Relaxed structures: Fm-3m Pt(111) on P-3m1 Hf2N2S(0001)

12 cells of Pt(111) on 7 of Hf2N2S(0001), with [1-21] along [5-4-10]; the film is strained by −2.0% and −2.0% in the plane and +2.9% along its normal. The learned potential PET-MAD placed the film on the substrate, for up to three pairs of terminations. DFT then relaxed up to 6 Å on each side of the interface, with the rest of the substrate held and the rest of the film rigid, and the same atoms of each slab alone.

The interface (Hf56N56Pt72S28), relaxed in r2SCAN+rVV10:
212
Lattice="-1.7854 9.2773 0 -7.1416 -6.1848 0 0 0 51.2" pbc="T T F"
N -7.142 -4.122 6.727
N -5.357 -1.029 6.727
N -1.786 -1.029 6.727
N -7.142 2.063 6.727
N -3.572 2.063 6.727
N -5.357 5.155 6.727
N -1.786 5.155 6.727
Hf -7.142 -2.061 7.26
Hf -3.572 -2.061 7.26
Hf -5.357 1.032 7.26
Hf -1.786 1.032 7.26
Hf -7.142 4.124 7.26
Hf -3.572 4.124 7.26
Hf -1.786 7.217 7.26
S -7.14 -6.182 9.155
S -5.355 -3.09 9.155
S -7.14 0.003 9.155
S -3.57 0.003 9.155
S -5.355 3.095 9.155
S -1.784 3.095 9.155
S -3.57 6.188 9.155
Hf -7.143 -4.123 11.04
Hf -5.357 -1.031 11.04
Hf -1.787 -1.031 11.04
Hf -7.143 2.062 11.04
Hf -3.572 2.062 11.04
Hf -5.357 5.154 11.04
Hf -1.787 5.154 11.04
N -7.142 -2.062 11.49
N -3.571 -2.062 11.49
N -5.356 1.031 11.49
N -1.785 1.031 11.49
N -7.142 4.123 11.49
N -3.571 4.123 11.49
N -1.785 7.216 11.49
N -7.142 -4.123 13.21
N -5.356 -1.031 13.21
N -1.785 -1.031 13.21
N -7.142 2.062 13.21
N -3.571 2.062 13.21
N -5.356 5.154 13.21
N -1.785 5.154 13.21
Hf -7.142 -2.062 13.655
Hf -3.571 -2.062 13.655
Hf -5.356 1.031 13.655
Hf -1.785 1.031 13.655
Hf -7.142 4.123 13.655
Hf -3.571 4.123 13.655
Hf -1.785 7.216 13.655
S -5.356 -3.092 15.547
S -7.142 0 15.547
S -3.571 0 15.547
S 0 0 15.547
S -5.356 3.092 15.547
S -1.785 3.092 15.547
S -3.571 6.185 15.547
Hf -7.142 -4.123 17.439
Hf -5.356 -1.031 17.439
Hf -1.785 -1.031 17.439
Hf -7.142 2.062 17.439
Hf -3.571 2.062 17.439
Hf -5.356 5.154 17.439
Hf -1.785 5.154 17.439
N -7.142 -2.062 17.884
N -3.571 -2.062 17.884
N -5.356 1.031 17.884
N -1.785 1.031 17.884
N -7.142 4.123 17.884
N -3.571 4.123 17.884
N -1.785 7.216 17.884
N -7.142 -4.123 19.604
N -5.356 -1.031 19.604
N -1.785 -1.031 19.604
N -7.142 2.062 19.604
N -3.571 2.062 19.604
N -5.356 5.154 19.604
N -1.785 5.154 19.604
Hf -7.142 -2.062 20.048
Hf -3.571 -2.062 20.048
Hf -5.356 1.031 20.048
Hf -1.785 1.031 20.048
Hf -7.142 4.123 20.048
Hf -3.571 4.123 20.048
Hf -1.785 7.216 20.048
S -5.356 -3.092 21.94
S -7.142 0 21.94
S -3.571 0 21.94
S 0 0 21.94
S -5.356 3.092 21.94
S -1.785 3.092 21.94
S -3.571 6.185 21.94
Hf -7.142 -4.123 23.832
Hf -5.356 -1.031 23.832
Hf -1.785 -1.031 23.832
Hf -7.142 2.062 23.832
Hf -3.571 2.062 23.832
Hf -5.356 5.154 23.832
Hf -1.785 5.154 23.832
N -7.142 -2.062 24.277
N -3.571 -2.062 24.277
N -5.356 1.031 24.277
N -1.785 1.031 24.277
N -7.142 4.123 24.277
N -3.571 4.123 24.277
N -1.785 7.216 24.277
N -7.137 -4.138 25.994
N -5.346 -1.02 25.994
N -1.785 -1.031 26.012
N -7.142 2.071 25.994
N -3.579 2.056 25.994
N -5.348 5.149 25.994
N -1.8 5.157 25.994
Hf -7.141 -2.062 26.438
Hf -3.574 -2.067 26.435
Hf -5.363 1.038 26.446
Hf -1.788 1.035 26.435
Hf -7.132 4.125 26.446
Hf -3.574 4.113 26.446
Hf -1.779 7.214 26.435
S -5.334 -3.075 28.267
S -7.17 0.012 28.268
S -1.784 3.06 28.269
S -3.55 0.038 28.384
S -8.904 3.053 28.386
S -5.356 3.092 28.413
S -3.616 6.182 28.387
Hf -7.111 -4.103 30.069
Hf -5.392 -1.016 30.067
Hf -1.784 5.114 30.068
Hf -1.786 -1.033 30.326
Hf -3.601 1.979 30.392
Hf -7.196 2.127 30.398
Hf -5.272 5.168 30.401
N -7.143 -2.062 30.503
N -3.651 -1.982 30.682
N -5.49 0.985 30.66
N -1.677 1.057 30.684
N -3.465 4.027 30.665
N -7.114 4.263 30.66
N -1.816 7.104 30.685
Pt -7.152 -2.061 32.54
Pt -5.417 -4.203 32.613
Pt -4.397 -1.606 32.632
Pt -6.149 0.509 32.616
Pt -0.974 1.506 32.637
Pt -2.734 3.687 32.618
Pt -1.777 6.264 32.636
Pt -1.779 -1.038 33.031
Pt -3.582 1.036 32.99
Pt -8.013 2.574 32.993
Pt -5.362 3.09 32.962
Pt -4.476 5.649 33
Pt -6.861 -3.624 34.882
Pt -5.932 -1.041 34.884
Pt -1.486 4.656 34.883
Pt -4.218 -3.102 35.161
Pt -7.706 0.994 35.158
Pt -2.367 2.099 35.151
Pt -3.295 -0.542 35.276
Pt -0.592 0.025 35.277
Pt -5.061 1.524 35.28
Pt -6.85 3.621 35.283
Pt -4.149 4.116 35.278
Pt -3.243 6.687 35.278
Pt -5.659 -2.584 37.403
Pt -7.416 -0.546 37.386
Pt -1.162 3.098 37.38
Pt -6.548 -5.106 37.511
Pt -2.956 -2.091 37.541
Pt -4.788 -0.05 37.511
Pt -2.087 0.516 37.537
Pt -6.54 2.053 37.548
Pt -3.844 2.559 37.544
Pt -5.63 4.645 37.548
Pt -2.902 5.128 37.5
Pt -2.045 7.734 37.537
Pt -5.31 -4.141 39.815
Pt -7.095 -2.08 39.815
Pt -4.417 -1.564 39.815
Pt -1.739 -1.049 39.815
Pt -6.202 0.498 39.815
Pt -3.524 1.013 39.815
Pt -0.846 1.528 39.815
Pt -7.988 2.559 39.815
Pt -5.31 3.074 39.815
Pt -2.631 3.59 39.815
Pt -4.417 5.652 39.815
Pt -1.739 6.167 39.815
Pt -6.794 -3.625 42.134
Pt -4.116 -3.11 42.134
Pt -5.902 -1.048 42.134
Pt -3.223 -0.533 42.134
Pt -0.545 -0.017 42.134
Pt -7.687 1.013 42.134
Pt -5.009 1.529 42.134
Pt -2.331 2.044 42.134
Pt -6.794 3.59 42.134
Pt -4.116 4.106 42.134
Pt -1.438 4.621 42.134
Pt -3.223 6.683 42.134
Pt -6.498 -5.169 44.495
Pt -5.606 -2.592 44.495
Pt -2.928 -2.076 44.495
Pt -7.391 -0.53 44.495
Pt -4.713 -0.015 44.495
Pt -2.035 0.501 44.495
Pt -6.498 2.047 44.495
Pt -3.82 2.562 44.495
Pt -1.142 3.078 44.495
Pt -5.606 4.624 44.495
Pt -2.928 5.139 44.495
Pt -2.035 7.716 44.495

The strained slab of Fm-3m Pt(111) alone (Pt72), relaxed in r2SCAN+rVV10:
72
Lattice="-1.7854 9.2773 0 -7.1416 -6.1848 0 0 0 25.6" pbc="T T F"
Pt -5.399 -4.126 6.998
Pt -7.185 -2.065 6.998
Pt -4.506 -1.55 6.998
Pt -1.828 -1.034 6.999
Pt -6.292 0.512 6.999
Pt -3.614 1.027 6.999
Pt -0.936 1.543 6.998
Pt -8.077 2.574 6.999
Pt -5.399 3.089 6.999
Pt -2.721 3.604 6.998
Pt -4.506 5.666 6.999
Pt -1.828 6.181 6.998
Pt -6.894 -3.605 9.334
Pt -4.215 -3.09 9.334
Pt -6.001 -1.028 9.334
Pt -3.323 -0.513 9.334
Pt -0.645 0.003 9.334
Pt -7.787 1.034 9.334
Pt -5.109 1.549 9.335
Pt -2.431 2.064 9.334
Pt -6.894 3.611 9.334
Pt -4.215 4.126 9.334
Pt -1.537 4.641 9.334
Pt -3.323 6.703 9.334
Pt -6.565 -5.156 11.648
Pt -5.673 -2.579 11.648
Pt -2.995 -2.063 11.648
Pt -7.458 -0.517 11.648
Pt -4.78 -0.002 11.648
Pt -2.102 0.514 11.648
Pt -6.565 2.06 11.648
Pt -3.887 2.575 11.648
Pt -1.209 3.091 11.648
Pt -5.673 4.637 11.648
Pt -2.995 5.152 11.648
Pt -2.102 7.729 11.648
Pt -5.35 -4.128 13.957
Pt -7.135 -2.066 13.957
Pt -4.457 -1.551 13.957
Pt -1.779 -1.035 13.957
Pt -6.242 0.511 13.957
Pt -3.564 1.026 13.957
Pt -0.886 1.542 13.957
Pt -8.028 2.572 13.957
Pt -5.35 3.088 13.957
Pt -2.672 3.603 13.957
Pt -4.457 5.665 13.957
Pt -1.779 6.18 13.957
Pt -6.834 -3.612 16.277
Pt -4.156 -3.096 16.277
Pt -5.942 -1.035 16.277
Pt -3.264 -0.519 16.277
Pt -0.586 -0.004 16.277
Pt -7.727 1.027 16.277
Pt -5.049 1.542 16.277
Pt -2.371 2.058 16.277
Pt -6.834 3.604 16.277
Pt -4.156 4.119 16.277
Pt -1.478 4.635 16.277
Pt -3.264 6.696 16.277
Pt -6.539 -5.155 18.637
Pt -5.646 -2.578 18.637
Pt -2.968 -2.063 18.637
Pt -7.431 -0.517 18.637
Pt -4.753 -0.001 18.637
Pt -2.075 0.514 18.637
Pt -6.539 2.06 18.637
Pt -3.86 2.576 18.637
Pt -1.182 3.091 18.637
Pt -5.646 4.637 18.637
Pt -2.968 5.153 18.637
Pt -2.075 7.73 18.637
